Relaxed structures from a DFT study of interstitial C at the coincidence interface of tetragonal WSi2(110) with Si-terminated 3C-SiC(111)

They can include metastable forms and reference structures, such as a clean host or a free molecule. Learned potentials proposed many of the starting structures, and made any amorphous part.

A slab (C37Si84W24, net moment 3.9 μB), relaxed in r2SCAN with the first 30 atoms held:
145
Lattice="9.0288 0 0 4.4595 7.8506 0 0 0 34.72" pbc="T T F"
Si 7.448 2.585 14.011
Si 13.433 7.814 14.011
Si 4.469 2.589 14.061
Si 10.497 2.604 14.068
Si 5.922 5.197 14.061
Si 11.966 5.221 14.061
Si 8.931 5.202 14.188
Si 7.412 7.81 14.188
Si 10.431 7.822 14.177
C 8.975 1.719 14.557
C 4.418 4.321 14.622
C 2.96 1.752 14.811
C 5.986 1.759 14.758
C 7.391 4.272 14.752
C 10.493 4.323 14.811
C 5.844 6.931 14.752
C 8.92 6.942 14.765
C 11.994 6.95 14.758
Si 8.912 1.682 16.43
Si 4.374 4.296 16.503
Si 4.36 1.635 16.777
W 6.633 2.964 16.818
Si 11.082 5.598 16.777
W 4.332 6.918 16.818
Si 2.108 0.339 16.876
Si 6.671 0.378 16.922
W 2.113 2.98 16.853
Si 8.843 4.28 16.876
Si 6.616 5.601 16.881
W 8.863 6.908 16.993
C 7.461 4.341 5.694
Si 2.977 0 6.445
Si 1.474 2.587 6.44
Si 4.439 2.582 6.431
Si 11.964 5.228 6.431
Si 10.455 7.821 6.44
Si 13.442 7.822 6.446
Si 7.471 2.662 6.597
Si 6.006 5.181 6.589
Si 8.907 5.183 6.594
C 4.458 4.331 7.048
C 2.962 1.72 7.118
C 5.966 1.736 7.062
C 8.979 1.738 7.068
C 10.454 4.333 7.07
C 5.947 6.946 7.07
C 8.93 6.948 7.074
C 11.95 6.953 7.104
C 7.457 4.342 7.399
Si 2.961 1.718 9.01
Si 5.96 1.721 9.011
Si 8.977 1.725 9.016
Si 4.446 4.334 8.993
Si 10.46 4.339 9.016
Si 5.938 6.951 9.019
Si 8.935 6.951 9.023
Si 11.944 6.95 9.008
Si 7.455 4.341 9.201
C 1.457 0.846 9.626
C 4.465 0.839 9.644
C 7.468 0.845 9.619
C 2.946 3.467 9.615
C 4.428 6.072 9.615
C 10.44 6.08 9.649
C 5.927 3.454 9.667
C 8.982 3.456 9.685
C 7.442 6.103 9.707
Si 1.457 0.846 11.548
Si 7.463 0.84 11.533
Si 2.946 3.466 11.533
Si 4.425 6.075 11.525
Si 4.46 0.829 11.579
Si 5.934 3.453 11.556
Si 8.976 3.457 11.579
Si 7.442 6.095 11.613
Si 10.431 6.082 11.58
C 7.451 2.585 12.127
C 13.435 7.816 12.117
C 4.439 2.572 12.168
C 10.491 2.591 12.165
C 5.931 5.204 12.164
C 8.942 5.189 12.238
C 11.945 5.208 12.157
C 7.405 7.834 12.238
C 10.436 7.824 12.219
Si 10.026 2.331 19.029
Si 3.22 3.624 19.025
W 3.252 1.013 19.132
W 7.767 1.016 19.142
Si 5.5 2.343 19.06
Si 7.74 3.605 19.081
W 5.477 4.938 19.117
W 9.994 4.942 19.132
Si 7.725 6.247 19.143
Si 12.26 6.24 19.06
Si 5.435 7.564 19.081
Si 9.983 7.561 19.141
Si 2.132 0.367 21.36
Si 6.657 0.37 21.359
Si 4.367 1.667 21.362
Si 8.887 1.668 21.369
W 2.109 2.978 21.375
W 6.62 2.978 21.379
Si 4.36 4.288 21.355
Si 8.879 4.288 21.36
Si 6.587 5.585 21.36
Si 11.113 5.589 21.362
W 4.338 6.901 21.379
W 8.852 6.903 21.398
W 3.25 1.016 23.636
W 7.767 1.016 23.637
Si 5.502 2.326 23.638
Si 10.018 2.327 23.638
Si 3.228 3.63 23.635
Si 7.743 3.63 23.637
W 5.478 4.939 23.637
W 9.995 4.94 23.636
Si 7.728 6.249 23.644
Si 12.246 6.251 23.639
Si 5.458 7.555 23.637
Si 9.975 7.557 23.645
Si 2.134 0.365 25.929
Si 6.649 0.366 25.931
Si 4.367 1.665 25.929
Si 8.882 1.666 25.929
W 2.108 2.978 25.885
W 6.622 2.978 25.884
Si 4.363 4.29 25.929
Si 8.878 4.291 25.929
Si 6.595 5.59 25.93
Si 11.111 5.59 25.929
W 4.337 6.903 25.884
W 8.852 6.903 25.885
W 3.25 1.016 28.062
W 7.765 1.016 28.062
W 5.479 4.941 28.062
W 9.994 4.941 28.062
Si 5.535 2.346 28.219
Si 10.05 2.346 28.219
Si 3.195 3.611 28.219
Si 7.709 3.611 28.219
Si 7.765 6.271 28.219
Si 12.279 6.271 28.219
Si 5.424 7.536 28.219
Si 9.939 7.536 28.219

A slab (C37Si84W24, net moment 8.7 μB), relaxed in r2SCAN with the first 30 atoms held:
145
Lattice="9.0288 0 0 4.4595 7.8506 0 0 0 34.72" pbc="T T F"
Si 7.448 2.585 14.011
Si 13.433 7.814 14.011
Si 4.469 2.589 14.061
Si 10.497 2.604 14.068
Si 5.922 5.197 14.061
Si 11.966 5.221 14.061
Si 8.931 5.202 14.188
Si 7.412 7.81 14.188
Si 10.431 7.822 14.177
C 8.975 1.719 14.557
C 4.418 4.321 14.622
C 2.96 1.752 14.811
C 5.986 1.759 14.758
C 7.391 4.272 14.752
C 10.493 4.323 14.811
C 5.844 6.931 14.752
C 8.92 6.942 14.765
C 11.994 6.95 14.758
Si 8.912 1.682 16.43
Si 4.374 4.296 16.503
Si 4.36 1.635 16.777
W 6.633 2.964 16.818
Si 11.082 5.598 16.777
W 4.332 6.918 16.818
Si 2.108 0.339 16.876
Si 6.671 0.378 16.922
W 2.113 2.98 16.853
Si 8.843 4.28 16.876
Si 6.616 5.601 16.881
W 8.863 6.908 16.993
Si 4.46 2.591 6.5
Si 7.47 2.596 6.519
Si 10.482 2.596 6.518
Si 5.953 5.215 6.507
Si 8.958 5.214 6.513
Si 11.963 5.213 6.5
Si 7.436 7.828 6.513
Si 10.44 7.827 6.509
Si 13.454 7.827 6.519
C 2.962 1.72 7.138
C 5.965 1.719 7.133
C 8.979 1.721 7.139
C 4.446 4.337 7.112
C 7.456 4.34 7.141
C 10.465 4.34 7.138
C 5.935 6.954 7.141
C 8.941 6.954 7.145
C 11.948 6.952 7.133
Si 2.961 1.717 9.036
Si 5.96 1.715 9.031
Si 8.976 1.719 9.038
Si 4.443 4.336 9.01
Si 7.455 4.34 9.04
Si 10.463 4.34 9.036
Si 11.943 6.949 9.031
Si 5.934 6.952 9.04
Si 8.938 6.952 9.043
C 5.945 3.463 9.648
C 4.426 6.072 9.648
C 1.459 0.846 9.667
C 4.463 0.838 9.685
C 7.467 0.841 9.655
C 2.947 3.465 9.654
C 8.964 3.465 9.667
C 7.442 6.081 9.689
C 10.441 6.08 9.685
Si 7.463 0.839 11.543
Si 2.947 3.465 11.542
Si 5.946 3.46 11.534
Si 4.424 6.075 11.534
Si 1.458 0.847 11.559
Si 4.459 0.829 11.589
Si 8.964 3.464 11.559
Si 7.442 6.081 11.593
Si 10.431 6.082 11.589
C 7.451 2.586 12.139
C 13.436 7.815 12.139
C 4.448 2.577 12.179
C 10.484 2.597 12.177
C 5.932 5.203 12.176
C 11.945 5.209 12.179
C 10.436 7.824 12.243
C 8.94 5.188 12.251
C 7.405 7.826 12.251
Si 10.026 2.331 19.028
Si 3.221 3.625 19.024
W 3.253 1.013 19.133
W 7.768 1.016 19.142
Si 5.502 2.342 19.058
Si 7.739 3.604 19.08
W 5.477 4.938 19.118
W 9.995 4.942 19.135
Si 7.726 6.247 19.144
Si 12.261 6.241 19.058
Si 5.435 7.563 19.08
Si 9.983 7.56 19.142
Si 2.132 0.366 21.358
Si 6.657 0.369 21.358
Si 4.369 1.668 21.361
Si 8.888 1.667 21.367
W 2.11 2.978 21.375
W 6.622 2.978 21.378
Si 4.361 4.288 21.356
Si 8.878 4.288 21.361
Si 6.588 5.584 21.362
Si 11.114 5.589 21.364
W 4.338 6.9 21.38
W 8.852 6.902 21.396
W 3.25 1.017 23.634
W 7.767 1.013 23.635
Si 5.506 2.328 23.637
Si 10.018 2.328 23.634
Si 3.23 3.633 23.639
Si 7.742 3.628 23.64
W 5.482 4.94 23.639
W 9.991 4.937 23.639
Si 7.73 6.249 23.647
Si 12.245 6.246 23.642
Si 5.459 7.552 23.633
Si 9.972 7.553 23.644
Si 2.128 0.373 25.915
Si 6.64 0.353 25.913
Si 4.377 1.676 25.91
Si 8.888 1.655 25.915
W 2.109 2.99 25.88
W 6.627 2.967 25.889
Si 4.368 4.284 25.947
Si 8.873 4.284 25.938
Si 6.601 5.594 25.939
Si 11.107 5.595 25.946
W 4.338 6.889 25.88
W 8.848 6.912 25.89
W 7.761 0.926 28.043
W 3.255 1.103 28.043
W 9.904 4.92 28.098
W 5.571 4.96 28.099
Si 5.526 2.297 28.242
Si 10.057 2.312 28.209
Si 3.187 3.683 28.201
Si 12.287 6.196 28.2
Si 5.418 7.567 28.21
Si 9.949 7.584 28.242
Si 7.755 3.339 28.252
Si 7.719 6.541 28.251
C 7.741 4.94 29.026

A slab (C37Si84W24, net moment 2.4 μB), relaxed in r2SCAN with the first 30 atoms held:
145
Lattice="9.0288 0 0 4.4595 7.8506 0 0 0 34.72" pbc="T T F"
Si 7.448 2.585 14.011
Si 13.433 7.814 14.011
Si 4.469 2.589 14.061
Si 10.497 2.604 14.068
Si 5.922 5.197 14.061
Si 11.966 5.221 14.061
Si 8.931 5.202 14.188
Si 7.412 7.81 14.188
Si 10.431 7.822 14.177
C 8.975 1.719 14.557
C 4.418 4.321 14.622
C 2.96 1.752 14.811
C 5.986 1.759 14.758
C 7.391 4.272 14.752
C 10.493 4.323 14.811
C 5.844 6.931 14.752
C 8.92 6.942 14.765
C 11.994 6.95 14.758
Si 8.912 1.682 16.43
Si 4.374 4.296 16.503
Si 4.36 1.635 16.777
W 6.633 2.964 16.818
Si 11.082 5.598 16.777
W 4.332 6.918 16.818
Si 2.108 0.339 16.876
Si 6.671 0.378 16.922
W 2.113 2.98 16.853
Si 8.843 4.28 16.876
Si 6.616 5.601 16.881
W 8.863 6.908 16.993
C 2.941 3.477 5.288
Si 4.265 2.712 6.434
Si 2.94 5.005 6.449
Si 4.449 7.791 6.411
Si 10.418 7.789 6.402
Si 1.643 2.709 6.454
Si 5.919 5.215 6.545
Si 2.983 0 6.561
Si 9.003 5.215 6.559
Si 7.471 2.595 6.74
C 5.905 1.743 6.913
C 9.041 1.744 6.926
C 11.95 6.883 6.958
C 7.461 4.343 7.099
C 5.936 6.96 7.132
C 8.947 6.958 7.15
C 4.486 4.357 7.242
C 2.965 1.684 7.253
C 10.437 4.357 7.264
Si 11.943 6.919 8.937
Si 5.937 1.723 8.979
Si 9.001 1.728 8.985
Si 5.926 6.954 9.031
Si 8.949 6.953 9.042
Si 2.964 1.718 9.08
Si 4.446 4.341 9.065
Si 7.457 4.34 9.059
Si 10.466 4.346 9.091
C 7.469 0.837 9.537
C 5.953 3.451 9.649
C 4.418 6.087 9.646
C 1.45 0.846 9.66
C 4.475 0.838 9.681
C 2.95 3.465 9.698
C 8.96 3.453 9.666
C 7.441 6.084 9.674
C 10.451 6.094 9.687
Si 7.463 0.836 11.504
Si 5.948 3.452 11.541
Si 4.416 6.083 11.533
Si 1.448 0.849 11.56
Si 4.469 0.831 11.592
Si 2.947 3.465 11.567
Si 8.962 3.456 11.565
Si 7.441 6.08 11.591
Si 10.438 6.089 11.589
C 7.451 2.575 12.127
C 13.428 7.82 12.127
C 4.45 2.575 12.181
C 10.481 2.594 12.179
C 5.929 5.202 12.164
C 8.942 5.188 12.237
C 11.945 5.212 12.181
C 7.405 7.827 12.233
C 10.443 7.828 12.231
Si 10.026 2.33 19.028
Si 3.22 3.624 19.024
W 3.252 1.012 19.133
W 7.768 1.016 19.143
Si 5.5 2.342 19.059
Si 7.739 3.604 19.08
W 5.477 4.937 19.118
W 9.994 4.942 19.134
Si 7.725 6.246 19.143
Si 12.26 6.24 19.059
Si 5.435 7.563 19.08
Si 9.983 7.56 19.141
Si 2.132 0.365 21.359
Si 6.657 0.369 21.359
Si 4.368 1.666 21.362
Si 8.888 1.667 21.368
W 2.109 2.977 21.375
W 6.62 2.977 21.38
Si 4.36 4.287 21.355
Si 8.878 4.287 21.359
Si 6.587 5.583 21.36
Si 11.114 5.588 21.362
W 4.338 6.9 21.38
W 8.852 6.901 21.398
W 3.25 1.014 23.636
W 7.767 1.015 23.637
Si 5.502 2.324 23.639
Si 10.018 2.325 23.638
Si 3.228 3.628 23.636
Si 7.743 3.628 23.638
W 5.478 4.938 23.637
W 9.995 4.938 23.636
Si 7.728 6.247 23.645
Si 12.246 6.249 23.639
Si 5.459 7.554 23.638
Si 9.976 7.555 23.645
Si 2.134 0.363 25.93
Si 6.649 0.364 25.932
Si 4.367 1.663 25.929
Si 8.882 1.664 25.93
W 2.108 2.976 25.885
W 6.623 2.976 25.885
Si 4.363 4.288 25.929
Si 8.878 4.289 25.93
Si 6.595 5.588 25.93
Si 11.111 5.588 25.929
W 4.338 6.901 25.885
W 8.852 6.901 25.885
W 3.25 1.013 28.062
W 7.765 1.013 28.063
W 5.48 4.938 28.063
W 9.995 4.938 28.062
Si 5.535 2.343 28.219
Si 10.05 2.343 28.219
Si 3.195 3.608 28.219
Si 7.709 3.608 28.22
Si 7.765 6.268 28.219
Si 12.28 6.268 28.219
Si 5.425 7.534 28.22
Si 9.939 7.534 28.22

A slab (C37Si84W24, net moment 5.6 μB), relaxed in r2SCAN with the first 30 atoms held:
145
Lattice="9.0288 0 0 4.4595 7.8506 0 0 0 34.72" pbc="T T F"
Si 7.448 2.585 14.011
Si 13.433 7.814 14.011
Si 4.469 2.589 14.061
Si 10.497 2.604 14.068
Si 5.922 5.197 14.061
Si 11.966 5.221 14.061
Si 8.931 5.202 14.188
Si 7.412 7.81 14.188
Si 10.431 7.822 14.177
C 8.975 1.719 14.557
C 4.418 4.321 14.622
C 2.96 1.752 14.811
C 5.986 1.759 14.758
C 7.391 4.272 14.752
C 10.493 4.323 14.811
C 5.844 6.931 14.752
C 8.92 6.942 14.765
C 11.994 6.95 14.758
Si 8.912 1.682 16.43
Si 4.374 4.296 16.503
Si 4.36 1.635 16.777
W 6.633 2.964 16.818
Si 11.082 5.598 16.777
W 4.332 6.918 16.818
Si 2.108 0.339 16.876
Si 6.671 0.378 16.922
W 2.113 2.98 16.853
Si 8.843 4.28 16.876
Si 6.616 5.601 16.881
W 8.863 6.908 16.993
Si 6.28 7.158 5.179
Si 11.957 5.208 6.444
Si 1.472 2.547 6.489
Si 4.442 2.523 6.463
Si 7.462 2.591 6.494
Si 5.995 5.255 6.547
Si 8.926 5.253 6.485
Si 10.374 7.844 6.472
Si 4.485 7.845 6.556
C 7.406 7.811 6.838
C 2.954 1.51 7.111
C 5.965 1.719 7.132
C 8.977 1.729 7.129
C 4.449 4.336 7.063
C 7.463 4.333 7.131
C 10.464 4.339 7.106
C 8.756 7.05 7.114
C 11.95 6.955 7.08
C 6.106 7.053 7.281
Si 2.961 1.697 9.034
Si 5.959 1.714 9.028
Si 8.976 1.721 9.039
Si 4.447 4.331 8.985
Si 7.457 4.338 9.041
Si 10.461 4.338 9.008
Si 8.921 6.962 9.039
Si 11.942 6.954 9.004
Si 5.944 6.957 9.135
C 7.468 0.839 9.642
C 2.948 3.458 9.614
C 5.943 3.464 9.636
C 4.419 6.068 9.63
C 10.437 6.083 9.643
C 4.465 0.839 9.688
C 1.457 0.856 9.689
C 8.967 3.466 9.655
C 7.45 6.073 9.711
Si 7.463 0.837 11.539
Si 2.947 3.461 11.528
Si 5.945 3.46 11.531
Si 4.42 6.072 11.535
Si 4.461 0.83 11.593
Si 1.458 0.853 11.578
Si 8.965 3.464 11.556
Si 7.448 6.078 11.611
Si 10.43 6.084 11.575
C 7.451 2.586 12.129
C 13.435 7.813 12.133
C 4.447 2.578 12.169
C 10.485 2.602 12.172
C 5.931 5.202 12.169
C 8.946 5.186 12.245
C 11.941 5.206 12.161
C 7.406 7.826 12.249
C 10.437 7.822 12.233
Si 10.026 2.331 19.028
Si 3.22 3.625 19.024
W 3.252 1.013 19.134
W 7.767 1.016 19.143
Si 5.5 2.343 19.059
Si 7.739 3.605 19.08
W 5.477 4.938 19.118
W 9.994 4.942 19.134
Si 7.726 6.247 19.143
Si 12.261 6.241 19.059
Si 5.435 7.564 19.08
Si 9.983 7.561 19.142
Si 2.132 0.367 21.36
Si 6.656 0.37 21.359
Si 4.367 1.668 21.362
Si 8.887 1.669 21.369
W 2.109 2.978 21.376
W 6.62 2.979 21.38
Si 4.359 4.288 21.355
Si 8.878 4.289 21.36
Si 6.587 5.585 21.36
Si 11.114 5.59 21.362
W 4.338 6.901 21.38
W 8.852 6.903 21.398
W 3.25 1.016 23.637
W 7.766 1.017 23.638
Si 5.501 2.326 23.639
Si 10.018 2.327 23.639
Si 3.227 3.63 23.636
Si 7.743 3.631 23.638
W 5.478 4.94 23.637
W 9.995 4.94 23.637
Si 7.728 6.249 23.645
Si 12.246 6.251 23.639
Si 5.458 7.556 23.638
Si 9.975 7.557 23.645
Si 2.133 0.366 25.93
Si 6.649 0.366 25.932
Si 4.366 1.666 25.929
Si 8.882 1.666 25.93
W 2.108 2.978 25.885
W 6.622 2.978 25.885
Si 4.362 4.291 25.93
Si 8.877 4.291 25.93
Si 6.595 5.59 25.931
Si 11.111 5.591 25.929
W 4.337 6.904 25.885
W 8.851 6.903 25.885
W 3.25 1.016 28.062
W 7.764 1.016 28.063
W 5.479 4.941 28.063
W 9.994 4.941 28.063
Si 5.535 2.346 28.219
Si 10.049 2.346 28.219
Si 3.194 3.611 28.22
Si 7.709 3.611 28.22
Si 7.764 6.271 28.219
Si 12.279 6.271 28.22
Si 5.424 7.536 28.22
Si 9.938 7.536 28.22
